Relaxed structures: V4NiGa

Films of V4NiGa with (100) faces were cut to different thicknesses. Each has the bulk's composition, and bare surfaces. Indices refer to the conventional cell of the ordered crystal (Cmmm). The in-plane lattice was held at the bulk's, and all atoms relaxed.

V4NiGa (Cmmm), relaxed in r2SCAN+rVV10:
{"group": "Cmmm", "cell": {"a": 3.909, "b": 12.451, "c": 3.127}, "sites": [["Ga", "2c", 0, 0.5, 0.5], ["Ni", "2a", 0, 0, 0], ["V", "4i", 0, 0.3294, 0], ["V", "4j", 0, 0.1635, 0.5]]}

The (100) surface of V4NiGa (Cmmm), 3.9 Å film, relaxed in r2SCAN:
12
Lattice="12.4877 0 0 0 3.1362 0 0 0 14.953" pbc="T T F"
Ga 0 1.568 6.318
V 2.186 0 6.531
V 10.302 0 6.531
Ni 6.244 0 6.748
V 4.243 1.568 6.671
V 8.245 1.568 6.671
Ni 0 0 8.205
V 2.001 1.568 8.282
V 10.487 1.568 8.282
V 4.058 0 8.422
V 8.43 0 8.422
Ga 6.244 1.568 8.635

The (100) surface of V4NiGa (Cmmm), 3.9 Å film, relaxed in PBEsol:
12
Lattice="12.4322 0 0 0 3.1044 0 0 0 14.953" pbc="T T F"
Ga 0 1.552 6.298
V 2.189 0 6.523
V 10.243 0 6.523
V 4.219 1.552 6.678
V 8.213 1.552 6.678
Ni 6.216 0 6.759
Ni 0 0 8.194
V 1.997 1.552 8.275
V 10.435 1.552 8.275
V 4.027 0 8.43
V 8.405 0 8.43
Ga 6.216 1.552 8.655

The (100) surface of V4NiGa (Cmmm), 3.9 Å film, relaxed in r2SCAN+rVV10:
12
Lattice="12.4472 0 0 0 3.1279 0 0 0 14.953" pbc="T T F"
Ga 0 1.564 6.311
V 2.181 0 6.527
V 10.266 0 6.527
V 4.232 1.564 6.67
V 8.216 1.564 6.67
Ni 6.224 0 6.752
Ni 0 0 8.201
V 1.992 1.564 8.283
V 10.455 1.564 8.283
V 4.043 0 8.426
V 8.404 0 8.426
Ga 6.224 1.564 8.642

The (100) surface of V4NiGa (Cmmm), 5.9 Å film, relaxed in r2SCAN:
18
Lattice="12.4877 0 0 0 3.1362 0 0 0 16.9061" pbc="T T F"
V 2.176 0 6.51
V 10.312 0 6.51
Ga 0 1.568 6.526
V 4.113 1.568 6.552
V 8.375 1.568 6.552
Ni 6.244 0 6.654
Ni 0 0 8.453
V 4.115 0 8.453
V 8.372 0 8.453
V 2.019 1.568 8.453
Ga 6.244 1.568 8.453
V 10.469 1.568 8.453
Ni 6.244 0 10.252
V 2.176 0 10.396
V 10.312 0 10.396
Ga 0 1.568 10.38
V 4.113 1.568 10.354
V 8.375 1.568 10.354

The (100) surface of V4NiGa (Cmmm), 5.9 Å film, relaxed in PBEsol:
18
Lattice="12.4322 0 0 0 3.1044 0 0 0 16.9061" pbc="T T F"
V 2.176 0 6.518
V 10.256 0 6.518
Ga 0 1.552 6.527
Ni 6.216 0 6.647
V 4.093 1.552 6.554
V 8.339 1.552 6.554
Ni 0 0 8.453
V 4.101 0 8.453
V 8.331 0 8.453
V 2.02 1.552 8.453
Ga 6.216 1.552 8.453
V 10.413 1.552 8.453
Ni 6.216 0 10.259
V 2.176 0 10.388
V 10.256 0 10.388
Ga 0 1.552 10.379
V 4.093 1.552 10.352
V 8.339 1.552 10.352

The (100) surface of V4NiGa (Cmmm), 5.9 Å film, relaxed in r2SCAN+rVV10:
18
Lattice="12.4472 0 0 0 3.1279 0 0 0 16.9061" pbc="T T F"
V 2.169 0 6.51
V 10.278 0 6.51
Ga 0 1.564 6.529
V 4.106 1.564 6.549
V 8.342 1.564 6.549
Ni 6.224 0 6.654
Ni 0 0 8.453
V 4.105 0 8.453
V 8.342 0 8.453
V 2.014 1.564 8.453
Ga 6.224 1.564 8.453
V 10.433 1.564 8.453
Ni 6.224 0 10.252
V 2.169 0 10.396
V 10.278 0 10.396
Ga 0 1.564 10.377
V 4.106 1.564 10.357
V 8.342 1.564 10.357

The (100) surface of V4NiGa (Cmmm), 7.8 Å film, relaxed in r2SCAN+rVV10:
24
Lattice="12.4472 0 0 0 3.1279 0 0 0 18.8591" pbc="T T F"
V 2.19 0 6.523
V 10.258 0 6.523
Ga 0 1.564 6.517
V 4.173 1.564 6.565
V 8.274 1.564 6.565
Ni 6.224 0 6.699
Ni 0 0 8.445
V 4.13 0 8.431
V 8.318 0 8.431
V 2.049 1.564 8.385
V 10.398 1.564 8.385
Ga 6.224 1.564 8.564
Ga 0 1.564 10.295
V 2.094 0 10.428
Ni 6.224 0 10.414
V 10.353 0 10.428
V 4.175 1.564 10.475
V 8.273 1.564 10.475
Ni 0 0 12.16
V 4.034 0 12.336
V 8.413 0 12.336
V 2.05 1.564 12.295
Ga 6.224 1.564 12.342
V 10.397 1.564 12.295

The (100) surface of V4NiGa (Cmmm), 9.8 Å film, relaxed in r2SCAN:
30
Lattice="12.4877 0 0 0 3.1362 0 0 0 20.8121" pbc="T T F"
V 2.192 0 6.517
V 10.296 0 6.517
Ga 0 1.568 6.528
V 4.167 1.568 6.528
V 8.32 1.568 6.528
Ni 6.244 0 6.663
V 4.135 0 8.417
V 8.353 0 8.417
V 2.045 1.568 8.401
V 10.443 1.568 8.401
Ni 0 0 8.485
Ga 6.244 1.568 8.532
V 2.12 0 10.406
Ni 6.244 0 10.406
V 10.368 0 10.406
Ga 0 1.568 10.406
V 4.165 1.568 10.406
V 8.323 1.568 10.406
Ni 0 0 12.327
Ga 6.244 1.568 12.28
V 4.135 0 12.395
V 8.353 0 12.395
V 2.045 1.568 12.411
V 10.443 1.568 12.411
Ni 6.244 0 14.149
V 2.192 0 14.295
V 10.296 0 14.295
Ga 0 1.568 14.284
V 4.167 1.568 14.284
V 8.32 1.568 14.284

The (100) surface of V4NiGa (Cmmm), 9.8 Å film, relaxed in PBEsol:
30
Lattice="12.4322 0 0 0 3.1044 0 0 0 20.8121" pbc="T T F"
V 2.189 0 6.524
V 10.243 0 6.524
Ga 0 1.552 6.532
V 4.138 1.552 6.542
V 8.295 1.552 6.542
Ni 6.216 0 6.663
V 4.115 0 8.43
V 8.317 0 8.43
V 2.041 1.552 8.408
V 10.391 1.552 8.408
Ni 0 0 8.491
Ga 6.216 1.552 8.531
V 2.112 0 10.406
Ni 6.216 0 10.406
V 10.321 0 10.406
Ga 0 1.552 10.406
V 4.145 1.552 10.406
V 8.287 1.552 10.406
Ni 0 0 12.321
Ga 6.216 1.552 12.281
V 4.115 0 12.382
V 8.317 0 12.382
V 2.041 1.552 12.404
V 10.391 1.552 12.404
Ni 6.216 0 14.15
V 2.189 0 14.288
V 10.243 0 14.288
Ga 0 1.552 14.28
V 4.138 1.552 14.27
V 8.295 1.552 14.27

The (100) surface of V4NiGa (Cmmm), 9.8 Å film, relaxed in r2SCAN+rVV10:
30
Lattice="12.4472 0 0 0 3.1279 0 0 0 20.8121" pbc="T T F"
V 2.186 0 6.518
V 10.261 0 6.518
Ga 0 1.564 6.535
V 4.159 1.564 6.528
V 8.288 1.564 6.528
Ni 6.224 0 6.667
V 4.122 0 8.424
V 8.326 0 8.424
V 2.038 1.564 8.405
V 10.409 1.564 8.405
Ni 0 0 8.489
Ga 6.224 1.564 8.535
V 2.111 0 10.406
Ni 6.224 0 10.406
V 10.336 0 10.406
Ga 0 1.564 10.406
V 4.154 1.564 10.406
V 8.293 1.564 10.406
Ni 0 0 12.324
Ga 6.224 1.564 12.277
V 4.122 0 12.388
V 8.326 0 12.388
V 2.038 1.564 12.407
V 10.409 1.564 12.407
Ni 6.224 0 14.145
V 2.186 0 14.295
V 10.261 0 14.295
Ga 0 1.564 14.277
V 4.159 1.564 14.284
V 8.288 1.564 14.284
